Relaxed surfaces of CSi (R-3m)

Miller indices refer to the conventional cell with roughly a = 3.1 Å, c = 76.2 Å. A slab's termination, or an adsorbate's site, needn't be the most stable one. Unless it was free, the lattice is the bulk crystal's, which may come from another functional.

A (0001) slab (10 C and 10 Si atoms), relaxed in r2SCAN:
20
Lattice="3.0802 0 0 -1.5401 2.6676 0 0 0 36.8043" pbc="T T F"
Si 0 0 6.936
C 1.54 0.889 7.475
Si 1.54 0.889 9.383
C 0 1.778 10.007
Si 0 1.778 11.901
C 1.54 0.889 12.535
Si 1.54 0.889 14.422
C 0 0 15.049
Si 0 0 16.939
C 1.54 0.889 17.59
C 1.54 0.889 19.214
Si 0 1.778 19.866
C 0 1.778 21.756
Si 1.54 0.889 22.383
C 1.54 0.889 24.269
Si 0 0 24.903
C 0 0 26.797
Si 1.54 0.889 27.421
C 1.54 0.889 29.329
Si 0 1.778 29.868

A (10-11) slab (40 C and 40 Si atoms), relaxed in r2SCAN:
80
Lattice="3.0802 0 0 -1.5401 25.4816 0 0 0 24.3006" pbc="T T F"
Si 1.54 12.477 7.185
Si 1.54 1.563 7.428
C 1.54 3.291 7.373
C 0 16.964 7.62
Si 0 18.699 7.669
C 0 11.366 7.797
C 0 0.684 8.025
Si 0 4.107 7.951
C 0 5.943 8.027
Si 0 9.529 8.088
C 1.54 19.602 8.194
Si 1.54 16.213 8.27
Si 1.54 21.512 8.29
C 1.54 24.711 8.337
C 1.54 14.248 8.456
Si 1.54 6.616 8.686
C 1.54 8.647 8.664
C 0 22.14 9.132
Si 0 24.024 9.053
Si 0 13.902 9.461
Si 0 11.622 9.703
Si 0 1.586 9.893
C 0 3.451 9.864
C 1.54 17.038 10.145
Si 1.54 18.936 10.109
C 1.54 10.982 10.535
C 1.54 6.037 10.629
Si 1.541 9.129 10.567
Si 1.54 4.14 10.67
C 1.54 0.875 10.755
C 0 19.645 10.948
Si 0 21.54 10.947
C 0 24.766 10.878
Si 0 16.522 11.079
C 0 14.662 11.166
C 0 8.53 11.44
Si 0 6.652 11.486
C 1.54 22.211 11.794
Si 1.54 24.113 11.764
Si 1.54 14.056 12.044
Si 1.54 11.705 12.256
Si 1.54 1.648 12.536
C 1.54 3.55 12.507
Si 0 19.109 12.815
C 0 17.23 12.86
C 0 11.098 13.134
Si 0 9.239 13.221
C 0 0.995 13.423
Si 0 4.221 13.354
C 0 6.115 13.353
C 1.54 24.885 13.546
Si 1.54 21.621 13.631
Si 1.54 16.631 13.734
C 1.54 19.724 13.672
C 1.54 14.779 13.765
Si 1.54 6.825 14.191
C 1.54 8.723 14.155
C 0 22.31 14.437
Si 0 24.175 14.408
Si 0 14.139 14.598
Si 0 11.859 14.84
Si 0 1.737 15.248
C 0 3.621 15.169
C 1.54 17.114 15.637
Si 1.54 19.145 15.615
C 1.54 11.513 15.845
C 1.54 1.05 15.964
Si 1.54 4.249 16.011
Si 1.54 9.548 16.031
C 1.54 6.159 16.106
Si 0 16.231 16.213
C 0 19.818 16.274
Si 0 21.653 16.35
C 0 25.077 16.275
C 0 14.395 16.504
Si 0 7.062 16.632
C 0 8.797 16.681
C 1.54 22.47 16.928
Si 1.54 24.198 16.873
Si 1.54 13.284 17.115

A (01-12) slab (40 C and 40 Si atoms), relaxed in r2SCAN:
80
Lattice="3.0802 0 0 0 25.5281 0 0 0 24.6463" pbc="T T F"
C 0 17.121 6.944
Si 0 18.83 7.123
Si 1.54 16.307 7.522
C 1.54 14.476 7.586
Si 0 1.457 7.744
C 0 3.182 7.846
C 1.54 19.646 7.758
Si 1.54 21.49 8.097
C 1.54 0.534 8.255
Si 0 13.864 8.293
C 1.54 24.581 8.437
Si 1.54 3.895 8.528
Si 0 11.466 8.556
C 1.54 5.716 8.877
C 1.54 10.518 8.93
C 0 21.995 8.986
Si 1.54 8.648 9.126
Si 0 23.854 9.102
C 1.54 16.868 9.447
Si 1.54 18.732 9.583
Si 0 6.198 9.708
C 0 8.083 9.921
Si 1.54 1.21 10.201
C 0 14.295 10.2
Si 0 16.186 10.265
C 1.54 3.066 10.372
C 0 19.333 10.488
Si 0 21.195 10.712
Si 1.54 11.206 10.907
C 0 0.432 10.999
Si 1.54 13.619 11.003
C 0 24.371 10.982
Si 0 3.613 11.285
C 0 5.478 11.499
C 1.54 21.765 11.619
Si 0 8.612 11.742
C 0 10.509 11.772
Si 1.54 23.637 11.794
C 0 16.672 12.102
Si 0 18.563 12.245
Si 1.54 6.036 12.401
C 1.54 7.927 12.544
Si 0 0.962 12.852
C 1.54 14.09 12.875
Si 1.54 15.987 12.904
C 0 2.833 13.028
C 1.54 19.121 13.147
Si 1.54 20.986 13.361
Si 0 10.98 13.644
C 1.54 24.166 13.648
C 1.54 0.228 13.664
Si 0 13.393 13.739
Si 1.54 3.403 13.934
C 1.54 5.266 14.158
C 0 21.533 14.274
Si 1.54 8.413 14.381
C 1.54 10.304 14.447
Si 0 23.389 14.445
C 1.54 16.516 14.725
Si 1.54 18.4 14.939
Si 0 5.866 15.063
C 0 7.731 15.199
Si 1.54 0.745 15.544
Si 0 15.951 15.52
C 1.54 2.604 15.661
C 0 14.081 15.716
C 0 18.883 15.77
Si 1.54 13.133 16.091
Si 0 20.704 16.118
C 0 0.018 16.209
Si 1.54 10.735 16.354
C 0 24.065 16.391
Si 0 3.109 16.549
C 1.54 21.417 16.8
C 0 4.953 16.888
Si 1.54 23.142 16.902
Si 0 8.292 17.124
C 0 10.123 17.06
Si 1.54 5.769 17.523
C 1.54 7.478 17.703

A (01-15) slab (40 C and 40 Si atoms), relaxed in r2SCAN:
80
Lattice="3.0802 0 0 1.5401 25.8512 0 0 0 26.2412" pbc="T T F"
C 3.08 16.906 6.974
C 1.54 14.218 7.405
Si 3.08 18.579 7.369
Si 1.54 16.067 7.48
Si 3.08 13.753 8.124
C 1.54 19.315 8.079
Si 1.54 21.133 8.574
Si 1.54 0.724 8.735
C 1.54 2.428 9.004
C 1.54 24.123 9.212
C 1.54 25.611 9.158
C 1.54 16.377 9.468
C 3.08 21.51 9.529
Si 3.08 3.084 9.746
Si 1.54 18.223 9.808
Si 3.08 23.341 9.813
C 3.08 13.673 9.984
Si 3.08 15.625 10.237
C 3.08 4.85 10.258
Si 1.54 10.619 10.353
Si 1.54 12.935 10.758
C 3.08 18.721 10.762
Si 3.08 7.844 10.866
C 3.08 9.703 10.905
Si 1.54 5.272 11.114
Si 3.08 0.258 11.165
Si 3.08 20.555 11.161
C 3.08 2.086 11.505
C 1.54 7.123 11.533
C 3.08 23.682 11.726
C 3.08 25.262 11.884
C 3.08 15.915 12.1
C 1.54 21.028 12.119
Si 3.08 17.789 12.441
Si 1.54 2.552 12.461
Si 1.54 22.873 12.465
C 1.54 13.295 12.628
Si 3.08 10.122 12.845
C 1.54 4.392 12.85
Si 1.54 15.166 12.854
Si 1.54 7.474 13.387
Si 3.08 12.518 13.397
C 1.54 18.248 13.391
C 1.54 9.345 13.613
Si 3.08 4.851 13.8
Si 1.54 20.087 13.78
Si 3.08 25.618 13.776
C 1.54 1.612 14.122
C 3.08 6.725 14.141
C 1.54 23.229 14.357
C 1.54 24.809 14.515
C 1.54 15.517 14.708
C 3.08 20.554 14.736
Si 3.08 2.085 15.08
Si 1.54 17.368 15.128
Si 3.08 22.382 15.077
C 3.08 12.937 15.336
Si 3.08 14.796 15.375
C 3.08 3.919 15.479
Si 1.54 9.705 15.483
Si 1.54 12.021 15.888
Si 3.08 7.015 16.004
C 3.08 17.789 15.983
C 3.08 8.967 16.257
Si 1.54 4.417 16.433
Si 1.54 25.15 16.428
Si 3.08 19.556 16.495
C 3.08 1.13 16.713
C 1.54 6.263 16.773
C 3.08 24.368 17.029
C 3.08 22.88 17.083
C 1.54 20.212 17.237
Si 1.54 21.916 17.507
Si 1.54 1.506 17.668
Si 3.08 8.887 18.117
C 1.54 3.325 18.163
Si 1.54 6.573 18.761
C 1.54 8.421 18.836
Si 3.08 4.061 18.872
C 3.08 5.734 19.267
